Relaxed crystal structures

Mg4Fe8(PO4)(SO4)7F8 (P1), relaxed in r2SCAN+U:
{"group": "P1", "cell": {"a": 10.249, "b": 11.04, "c": 7.43, "alpha": 111.71, "beta": 109.82, "gamma": 91.36}, "sites": [["Mg", "1a", 0, 0, 0], ["Mg", "1a", 0.4895, 0.0006, -0.0076], ["Mg", "1a", -0.0023, 0.4984, -0.0036], ["Mg", "1a", 0.5032, 0.5003, 0.0055], ["Fe", "1a", 0.0005, 0.2474, -0.0015], ["Fe", "1a", 0.4965, 0.2479, -0.0008], ["Fe", "1a", -0.0022, 0.7502, 0.0029], ["Fe", "1a", 0.4982, 0.7507, 0.0011], ["Fe", "1a", 0.0054, 0.2452, 0.5069], ["Fe", "1a", 0.4978, 0.2491, 0.4999], ["Fe", "1a", 0.0045, 0.7567, 0.505], ["Fe", "1a", 0.4978, 0.7506, 0.5009], ["P", "1a", 0.1791, 0.0665, 0.7428], ["S", "1a", 0.683, 0.071, 0.7482], ["S", "1a", 0.1833, 0.5601, 0.7391], ["S", "1a", 0.682, 0.5705, 0.7443], ["S", "1a", 0.314, 0.43, 0.255], ["S", "1a", 0.8197, 0.4322, 0.2612], ["S", "1a", 0.3135, 0.9284, 0.2554], ["S", "1a", 0.8115, 0.94, 0.2606], ["O", "1a", 0.1099, 0.1014, 0.9079], ["O", "1a", 0.6163, 0.0994, 0.9082], ["O", "1a", 0.1107, 0.5928, 0.8911], ["O", "1a", 0.6173, 0.6004, 0.9082], ["O", "1a", 0.3866, 0.4029, 0.1017], ["O", "1a", 0.8864, 0.3986, 0.1001], ["O", "1a", 0.3779, 0.8988, 0.0912], ["O", "1a", 0.8851, 0.9079, 0.1099], ["O", "1a", 0.1387, 0.4185, 0.6006], ["O", "1a", 0.6253, 0.4366, 0.5883], ["O", "1a", 0.1298, 0.9238, 0.5919], ["O", "1a", 0.6302, 0.9361, 0.5937], ["O", "1a", 0.3701, 0.0625, 0.411], ["O", "1a", 0.8548, 0.0821, 0.3987], ["O", "1a", 0.363, 0.5656, 0.408], ["O", "1a", 0.8667, 0.5708, 0.4023], ["O", "1a", 0.1591, 0.4128, 0.1297], ["O", "1a", 0.6639, 0.4098, 0.1465], ["O", "1a", 0.1582, 0.917, 0.1458], ["O", "1a", 0.6565, 0.9174, 0.1384], ["O", "1a", 0.3402, 0.0916, 0.8578], ["O", "1a", 0.8383, 0.0858, 0.8656], ["O", "1a", 0.3385, 0.5827, 0.8606], ["O", "1a", 0.8371, 0.5814, 0.8548], ["O", "1a", 0.1455, 0.165, 0.6364], ["O", "1a", 0.6645, 0.172, 0.6637], ["O", "1a", 0.1572, 0.6464, 0.6289], ["O", "1a", 0.6628, 0.6727, 0.6625], ["O", "1a", 0.3312, 0.3301, 0.3412], ["O", "1a", 0.8498, 0.3401, 0.3644], ["O", "1a", 0.3333, 0.8259, 0.3364], ["O", "1a", 0.8367, 0.8529, 0.3697], ["F", "1a", 0.0348, 0.1762, 0.242], ["F", "1a", 0.5398, 0.1723, 0.2359], ["F", "1a", 0.038, 0.6731, 0.2219], ["F", "1a", 0.5408, 0.6748, 0.2342], ["F", "1a", 0.4616, 0.3292, 0.7706], ["F", "1a", 0.955, 0.324, 0.7563], ["F", "1a", 0.4556, 0.8243, 0.7667], ["F", "1a", 0.9553, 0.8208, 0.7768]]}

Mg4Fe8SiO4(SO4)7F8 (P1), relaxed in r2SCAN+U:
{"group": "P1", "cell": {"a": 10.273, "b": 11.016, "c": 7.409, "alpha": 111.71, "beta": 109.84, "gamma": 91.2}, "sites": [["Mg", "1a", 0, 0, 0], ["Mg", "1a", 0.4939, 0.001, 0.0018], ["Mg", "1a", -0.0012, 0.4974, 0.0044], ["Mg", "1a", 0.5011, 0.4985, 0.0066], ["Fe", "1a", 0.0022, 0.2443, -0.0024], ["Fe", "1a", 0.5003, 0.2454, 0.0055], ["Fe", "1a", -0.0047, 0.7485, 0.0023], ["Fe", "1a", 0.4967, 0.7491, 0.0046], ["Fe", "1a", 0.0067, 0.2456, 0.5127], ["Fe", "1a", 0.4961, 0.2469, 0.504], ["Fe", "1a", 0.0095, 0.7623, 0.5102], ["Fe", "1a", 0.4969, 0.7499, 0.5051], ["Si", "1a", 0.1852, 0.0692, 0.7518], ["S", "1a", 0.6834, 0.0683, 0.7525], ["S", "1a", 0.1796, 0.566, 0.7436], ["S", "1a", 0.6828, 0.5694, 0.7487], ["S", "1a", 0.3154, 0.431, 0.2615], ["S", "1a", 0.8204, 0.4329, 0.2657], ["S", "1a", 0.31, 0.9261, 0.2565], ["S", "1a", 0.8139, 0.9319, 0.2626], ["O", "1a", 0.1115, 0.104, 0.9226], ["O", "1a", 0.6291, 0.098, 0.9262], ["O", "1a", 0.1102, 0.5965, 0.9003], ["O", "1a", 0.6132, 0.5987, 0.9066], ["O", "1a", 0.3893, 0.4037, 0.1097], ["O", "1a", 0.8889, 0.3961, 0.1061], ["O", "1a", 0.3792, 0.8976, 0.0984], ["O", "1a", 0.8823, 0.9019, 0.1045], ["O", "1a", 0.1298, 0.4285, 0.5934], ["O", "1a", 0.6332, 0.4339, 0.5969], ["O", "1a", 0.1263, 0.9136, 0.5915], ["O", "1a", 0.622, 0.9349, 0.5936], ["O", "1a", 0.3583, 0.062, 0.407], ["O", "1a", 0.8607, 0.0701, 0.4107], ["O", "1a", 0.365, 0.5667, 0.4169], ["O", "1a", 0.8696, 0.5729, 0.4047], ["O", "1a", 0.1619, 0.4158, 0.136], ["O", "1a", 0.6656, 0.4124, 0.1488], ["O", "1a", 0.1541, 0.9079, 0.1356], ["O", "1a", 0.6591, 0.9112, 0.149], ["O", "1a", 0.353, 0.0891, 0.8625], ["O", "1a", 0.8384, 0.0763, 0.8503], ["O", "1a", 0.3339, 0.5843, 0.8595], ["O", "1a", 0.8383, 0.586, 0.8712], ["O", "1a", 0.1451, 0.1702, 0.6341], ["O", "1a", 0.6604, 0.1713, 0.6715], ["O", "1a", 0.1548, 0.6618, 0.6467], ["O", "1a", 0.665, 0.6696, 0.6623], ["O", "1a", 0.3323, 0.3314, 0.349], ["O", "1a", 0.8471, 0.343, 0.3728], ["O", "1a", 0.3295, 0.8256, 0.3425], ["O", "1a", 0.8403, 0.835, 0.3587], ["F", "1a", 0.0215, 0.1738, 0.2388], ["F", "1a", 0.5461, 0.1714, 0.249], ["F", "1a", 0.0368, 0.6717, 0.2399], ["F", "1a", 0.5381, 0.6727, 0.2358], ["F", "1a", 0.4605, 0.3287, 0.7739], ["F", "1a", 0.9536, 0.327, 0.7608], ["F", "1a", 0.4587, 0.8237, 0.7743], ["F", "1a", 0.9551, 0.8187, 0.7604]]}

Mg4Fe7V(SO4)8F8 (P-1), relaxed in r2SCAN+U:
{"group": "P-1", "cell": {"a": 10.204, "b": 11.129, "c": 7.414, "alpha": 111.68, "beta": 109.29, "gamma": 91.73}, "sites": [["Mg", "2i", -0.0003, 0.2499, 0.0018], ["Mg", "2i", 0.5, 0.25, 0.0006], ["Fe", "1a", 0, 0, 0], ["Fe", "1d", 0.5, 0, 0], ["Fe", "1c", 0, 0.5, 0], ["Fe", "1e", 0.5, 0.5, 0], ["V", "1b", 0, 0, 0.5], ["Fe", "1f", 0.5, 0, 0.5], ["Fe", "1g", 0, 0.5, 0.5], ["Fe", "1h", 0.5, 0.5, 0.5], ["S", "2i", 0.1844, 0.3188, 0.743], ["S", "2i", 0.6848, 0.321, 0.7442], ["S", "2i", 0.1851, 0.8193, 0.7404], ["S", "2i", 0.6845, 0.8204, 0.7426], ["O", "2i", 0.1156, 0.3483, 0.9025], ["O", "2i", 0.6164, 0.3498, 0.9044], ["O", "2i", 0.1155, 0.8482, 0.8987], ["O", "2i", 0.617, 0.8498, 0.9041], ["O", "2i", 0.1344, 0.1833, 0.5931], ["O", "2i", 0.6333, 0.1863, 0.5926], ["O", "2i", 0.135, 0.6842, 0.5898], ["O", "2i", 0.6317, 0.6859, 0.5907], ["O", "2i", 0.1598, 0.1644, 0.1426], ["O", "2i", 0.6591, 0.1632, 0.1414], ["O", "2i", 0.1594, 0.6629, 0.1386], ["O", "2i", 0.6597, 0.6639, 0.1398], ["O", "2i", 0.1634, 0.4158, 0.6527], ["O", "2i", 0.6652, 0.42, 0.6578], ["O", "2i", 0.165, 0.9171, 0.6514], ["O", "2i", 0.6644, 0.9193, 0.6561], ["F", "2i", 0.0396, 0.4234, 0.2327], ["F", "2i", 0.54, 0.423, 0.2325], ["F", "2i", 0.0421, 0.9231, 0.2272], ["F", "2i", 0.5394, 0.9226, 0.2319]]}

Mg3Fe8Ti(SO4)8F8 (P1), relaxed in r2SCAN+U:
{"group": "P1", "cell": {"a": 7.429, "b": 10.224, "c": 10.908, "alpha": 75.22, "beta": 72.44, "gamma": 70.64}, "sites": [["Mg", "1a", 0, 0, 0], ["Mg", "1a", 0.001, 0.4987, 0.0003], ["Mg", "1a", 0.4998, 0.4979, 0.5003], ["Fe", "1a", 0.2505, 0.9983, 0.2479], ["Fe", "1a", 0.2512, 0.4962, 0.25], ["Fe", "1a", 0.2506, 0.497, 0.7513], ["Fe", "1a", 0.2556, 0.9928, 0.7497], ["Fe", "1a", 0.7477, 0.503, 0.7509], ["Fe", "1a", 0.7496, 0.4999, 0.2495], ["Fe", "1a", 0.7511, 0.0024, 0.2466], ["Fe", "1a", 0.7533, 0.9994, 0.7529], ["Ti", "1a", 0.4975, 0.9988, 0.5024], ["S", "1a", 0.1704, 0.8094, 0.5713], ["S", "1a", 0.1723, 0.3151, 0.572], ["S", "1a", 0.3249, 0.6835, 0.9321], ["S", "1a", 0.3266, 0.1828, 0.9299], ["S", "1a", 0.6739, 0.3157, 0.0687], ["S", "1a", 0.6742, 0.8142, 0.0709], ["S", "1a", 0.8259, 0.6831, 0.4289], ["S", "1a", 0.8324, 0.1857, 0.4282], ["O", "1a", 0.0134, 0.6583, 0.3338], ["O", "1a", 0.021, 0.1643, 0.3337], ["O", "1a", 0.1621, 0.3631, 0.4366], ["O", "1a", 0.1618, 0.8654, 0.4361], ["O", "1a", 0.1963, 0.1148, 0.9008], ["O", "1a", 0.1963, 0.6148, 0.9011], ["O", "1a", 0.2235, 0.8388, 0.9166], ["O", "1a", 0.2261, 0.339, 0.9135], ["O", "1a", 0.2621, 0.6524, 0.5853], ["O", "1a", 0.265, 0.1574, 0.5925], ["O", "1a", 0.3062, 0.8673, 0.6074], ["O", "1a", 0.3084, 0.3779, 0.6014], ["O", "1a", 0.3398, 0.6316, 0.0666], ["O", "1a", 0.3432, 0.1323, 0.0641], ["O", "1a", 0.4883, 0.3347, 0.1662], ["O", "1a", 0.4886, 0.8336, 0.1686], ["O", "1a", 0.5114, 0.6641, 0.8354], ["O", "1a", 0.5124, 0.1632, 0.8323], ["O", "1a", 0.6579, 0.3675, 0.9345], ["O", "1a", 0.6581, 0.8646, 0.9367], ["O", "1a", 0.6922, 0.6176, 0.3999], ["O", "1a", 0.7028, 0.1214, 0.3926], ["O", "1a", 0.7315, 0.8405, 0.4073], ["O", "1a", 0.7341, 0.3419, 0.4131], ["O", "1a", 0.7757, 0.1603, 0.0841], ["O", "1a", 0.776, 0.6585, 0.0877], ["O", "1a", 0.8035, 0.384, 0.0991], ["O", "1a", 0.8039, 0.8836, 0.0998], ["O", "1a", 0.8357, 0.6364, 0.5644], ["O", "1a", 0.8408, 0.1321, 0.5635], ["O", "1a", 0.9824, 0.8337, 0.666], ["O", "1a", 0.985, 0.3407, 0.667], ["F", "1a", 0.0592, 0.4585, 0.1735], ["F", "1a", 0.0588, 0.9603, 0.173], ["F", "1a", 0.442, 0.5347, 0.3276], ["F", "1a", 0.4442, 0.0428, 0.3156], ["F", "1a", 0.5577, 0.4636, 0.6727], ["F", "1a", 0.5642, 0.9529, 0.6835], ["F", "1a", 0.9411, 0.5388, 0.8277], ["F", "1a", 0.9423, 0.0371, 0.8284]]}

Mg4Fe8(SO4)7(SeO4)F8 (P1), relaxed in r2SCAN+U:
{"group": "P1", "cell": {"a": 10.266, "b": 11.106, "c": 7.429, "alpha": 111.22, "beta": 109.55, "gamma": 91.57}, "sites": [["Mg", "1a", 0, 0, 0], ["Mg", "1a", 0.5099, 0.0025, 0.0057], ["Mg", "1a", -0.0019, 0.4999, -0.0125], ["Mg", "1a", 0.4963, 0.5, -0.0143], ["Fe", "1a", 0.0003, 0.2511, -0.005], ["Fe", "1a", 0.5092, 0.2533, 0.002], ["Fe", "1a", 0, 0.75, -0.0059], ["Fe", "1a", 0.4995, 0.7508, -0.0065], ["Fe", "1a", -0.0043, 0.2536, 0.492], ["Fe", "1a", 0.4994, 0.2504, 0.495], ["Fe", "1a", -0.0008, 0.7483, 0.4925], ["Fe", "1a", 0.5, 0.7504, 0.4932], ["Se", "1a", 0.1873, 0.0706, 0.7278], ["S", "1a", 0.6877, 0.0708, 0.7424], ["S", "1a", 0.1813, 0.571, 0.7295], ["S", "1a", 0.6817, 0.57, 0.7296], ["S", "1a", 0.3153, 0.4303, 0.2467], ["S", "1a", 0.8156, 0.4325, 0.2498], ["S", "1a", 0.3179, 0.9303, 0.2541], ["S", "1a", 0.819, 0.9293, 0.2601], ["O", "1a", 0.1153, 0.1011, 0.9076], ["O", "1a", 0.6268, 0.1014, 0.9096], ["O", "1a", 0.113, 0.5977, 0.8874], ["O", "1a", 0.6119, 0.5979, 0.8859], ["O", "1a", 0.387, 0.4017, 0.0917], ["O", "1a", 0.8868, 0.4037, 0.0947], ["O", "1a", 0.387, 0.905, 0.0974], ["O", "1a", 0.8856, 0.9018, 0.1], ["O", "1a", 0.1271, 0.4387, 0.5732], ["O", "1a", 0.6309, 0.4361, 0.578], ["O", "1a", 0.1334, 0.9211, 0.5566], ["O", "1a", 0.6349, 0.9362, 0.5935], ["O", "1a", 0.3681, 0.0637, 0.4083], ["O", "1a", 0.8749, 0.0618, 0.4161], ["O", "1a", 0.3631, 0.5655, 0.3955], ["O", "1a", 0.8657, 0.5662, 0.4026], ["O", "1a", 0.1606, 0.4123, 0.1247], ["O", "1a", 0.6614, 0.4177, 0.1294], ["O", "1a", 0.163, 0.9134, 0.1394], ["O", "1a", 0.6644, 0.9166, 0.1494], ["O", "1a", 0.3585, 0.0884, 0.8571], ["O", "1a", 0.8436, 0.086, 0.8514], ["O", "1a", 0.3358, 0.5847, 0.8427], ["O", "1a", 0.8364, 0.5867, 0.8458], ["O", "1a", 0.1695, 0.187, 0.6425], ["O", "1a", 0.6637, 0.1691, 0.6534], ["O", "1a", 0.1615, 0.6728, 0.646], ["O", "1a", 0.6598, 0.6689, 0.6403], ["O", "1a", 0.3354, 0.3327, 0.3371], ["O", "1a", 0.8317, 0.3326, 0.3359], ["O", "1a", 0.3411, 0.8298, 0.3401], ["O", "1a", 0.8383, 0.8276, 0.3436], ["F", "1a", 0.0352, 0.1735, 0.2262], ["F", "1a", 0.5449, 0.1754, 0.2345], ["F", "1a", 0.0396, 0.6714, 0.2149], ["F", "1a", 0.5385, 0.6738, 0.2137], ["F", "1a", 0.4619, 0.327, 0.7616], ["F", "1a", 0.9556, 0.3276, 0.7588], ["F", "1a", 0.465, 0.8282, 0.7748], ["F", "1a", 0.9594, 0.8274, 0.7713]]}

Mg4Fe7In(SO4)8F8 (P-1), relaxed in r2SCAN+U:
{"group": "P-1", "cell": {"a": 10.225, "b": 11.233, "c": 7.493, "alpha": 111.71, "beta": 109.26, "gamma": 91.73}, "sites": [["Mg", "2i", -0.0002, 0.2542, 0.0115], ["Mg", "2i", 0.495, 0.2501, -0.0051], ["Fe", "1a", 0, 0, 0], ["Fe", "1d", 0.5, 0, 0], ["Fe", "1c", 0, 0.5, 0], ["Fe", "1e", 0.5, 0.5, 0], ["In", "1b", 0, 0, 0.5], ["Fe", "1f", 0.5, 0, 0.5], ["Fe", "1g", 0, 0.5, 0.5], ["Fe", "1h", 0.5, 0.5, 0.5], ["S", "2i", 0.1836, 0.3294, 0.7449], ["S", "2i", 0.683, 0.3209, 0.7467], ["S", "2i", 0.1908, 0.8122, 0.7422], ["S", "2i", 0.6839, 0.8204, 0.7458], ["O", "2i", 0.1097, 0.3458, 0.8942], ["O", "2i", 0.611, 0.3496, 0.901], ["O", "2i", 0.1101, 0.8435, 0.8841], ["O", "2i", 0.6167, 0.8507, 0.9064], ["O", "2i", 0.1341, 0.2008, 0.5773], ["O", "2i", 0.634, 0.1865, 0.5996], ["O", "2i", 0.145, 0.6769, 0.597], ["O", "2i", 0.6322, 0.6864, 0.5972], ["O", "2i", 0.1607, 0.1638, 0.1394], ["O", "2i", 0.656, 0.1663, 0.1253], ["O", "2i", 0.1619, 0.6604, 0.1316], ["O", "2i", 0.6626, 0.6582, 0.1359], ["O", "2i", 0.1665, 0.4356, 0.6764], ["O", "2i", 0.6631, 0.4171, 0.6573], ["O", "2i", 0.1788, 0.9055, 0.6471], ["O", "2i", 0.6623, 0.9173, 0.658], ["F", "2i", 0.0442, 0.4267, 0.2334], ["F", "2i", 0.5357, 0.4218, 0.23], ["F", "2i", 0.0523, 0.9188, 0.2123], ["F", "2i", 0.5431, 0.9235, 0.2354]]}

Mg4Fe7Cr(SO4)8F8 (P-1), relaxed in r2SCAN+U:
{"group": "P-1", "cell": {"a": 10.22, "b": 11.13, "c": 7.387, "alpha": 111.12, "beta": 109.81, "gamma": 91.08}, "sites": [["Mg", "2i", 0.0017, 0.2501, -0.0025], ["Mg", "2i", 0.5011, 0.2508, 0.0029], ["Fe", "1a", 0, 0, 0], ["Fe", "1d", 0.5, 0, 0], ["Fe", "1c", 0, 0.5, 0], ["Fe", "1e", 0.5, 0.5, 0], ["Cr", "1b", 0, 0, 0.5], ["Fe", "1f", 0.5, 0, 0.5], ["Fe", "1g", 0, 0.5, 0.5], ["Fe", "1h", 0.5, 0.5, 0.5], ["S", "2i", 0.1862, 0.3268, 0.7399], ["S", "2i", 0.684, 0.3176, 0.7421], ["S", "2i", 0.1814, 0.8189, 0.7413], ["S", "2i", 0.6837, 0.8199, 0.7395], ["O", "2i", 0.113, 0.3472, 0.892], ["O", "2i", 0.615, 0.3469, 0.9013], ["O", "2i", 0.114, 0.8486, 0.9025], ["O", "2i", 0.6119, 0.8461, 0.894], ["O", "2i", 0.1388, 0.1971, 0.5785], ["O", "2i", 0.634, 0.1833, 0.5924], ["O", "2i", 0.1296, 0.6855, 0.5902], ["O", "2i", 0.6369, 0.6863, 0.5886], ["O", "2i", 0.1608, 0.1606, 0.1379], ["O", "2i", 0.6631, 0.1651, 0.1447], ["O", "2i", 0.1604, 0.666, 0.1411], ["O", "2i", 0.6588, 0.6579, 0.1365], ["O", "2i", 0.1672, 0.4327, 0.6646], ["O", "2i", 0.6619, 0.4152, 0.6511], ["O", "2i", 0.1586, 0.9172, 0.6507], ["O", "2i", 0.6611, 0.9189, 0.6501], ["F", "2i", 0.0457, 0.4229, 0.2255], ["F", "2i", 0.5403, 0.4221, 0.234], ["F", "2i", 0.0385, 0.9228, 0.2346], ["F", "2i", 0.5428, 0.9232, 0.2239]]}

Mg3Fe8Cr(SO4)8F8 (P-1), relaxed in r2SCAN+U:
{"group": "P-1", "cell": {"a": 7.457, "b": 10.296, "c": 10.889, "alpha": 74.8, "beta": 71.5, "gamma": 70.26}, "sites": [["Mg", "1a", 0, 0, 0], ["Mg", "1c", 0, 0.5, 0], ["Mg", "1f", 0.5, 0, 0.5], ["Fe", "2i", 0.2457, 0.5017, 0.7522], ["Fe", "2i", 0.2476, 0.0027, 0.7502], ["Fe", "2i", 0.2506, 0.5001, 0.2486], ["Fe", "2i", 0.2549, 0.9933, 0.2501], ["Cr", "1h", 0.5, 0.5, 0.5], ["S", "2i", 0.1616, 0.8225, 0.5736], ["S", "2i", 0.1656, 0.3186, 0.5703], ["S", "2i", 0.3278, 0.1835, 0.9317], ["S", "2i", 0.3288, 0.6832, 0.9302], ["O", "2i", 0.0233, 0.6619, 0.3311], ["O", "2i", 0.0297, 0.15, 0.331], ["O", "2i", 0.1504, 0.3709, 0.4355], ["O", "2i", 0.1515, 0.8631, 0.4371], ["O", "2i", 0.1986, 0.6143, 0.9043], ["O", "2i", 0.2007, 0.1132, 0.9046], ["O", "2i", 0.2272, 0.338, 0.9139], ["O", "2i", 0.2296, 0.8377, 0.9137], ["O", "2i", 0.2582, 0.6692, 0.6007], ["O", "2i", 0.2691, 0.165, 0.5851], ["O", "2i", 0.2888, 0.8959, 0.5966], ["O", "2i", 0.2898, 0.3886, 0.6019], ["O", "2i", 0.3464, 0.1334, 0.0659], ["O", "2i", 0.3492, 0.6324, 0.0642], ["O", "2i", 0.4845, 0.3392, 0.1704], ["O", "2i", 0.4845, 0.8372, 0.1681], ["F", "2i", 0.052, 0.956, 0.1738], ["F", "2i", 0.0567, 0.4577, 0.1713], ["F", "2i", 0.4482, 0.5434, 0.3244], ["F", "2i", 0.4532, 0.0385, 0.325]]}
